Relaxed crystal structures

CsGaS2 (C2), relaxed in r2SCAN:
{"group": "C2", "cell": {"a": 10.629, "b": 10.615, "c": 8.336, "beta": 108.61}, "sites": [["Cs", "4c", 0.3201, 0.25, 0.2941], ["Cs", "4c", 0.5752, -0.0064, 0.2898], ["Ga", "4c", 0.1635, 0.8753, 0.1545], ["Ga", "4c", 0.9219, 0.1212, 0.1709], ["S", "4c", 0.0919, -0.0048, 0.3373], ["S", "4c", 0.3325, 0.7549, 0.3278], ["S", "4c", 0.2488, -0.0007, -0.0096], ["S", "2a", 0, 0.2474, 0], ["S", "2a", 0, 0.7444, 0]]}

KGaS2 (I-42d), relaxed in r2SCAN:
{"group": "I-42d", "cell": {"a": 6.912, "c": 8.433}, "sites": [["K", "4a", 0, 0, 0], ["Ga", "4b", 0, 0, 0.5], ["S", "8d", 0.3459, 0.25, 0.125]]}
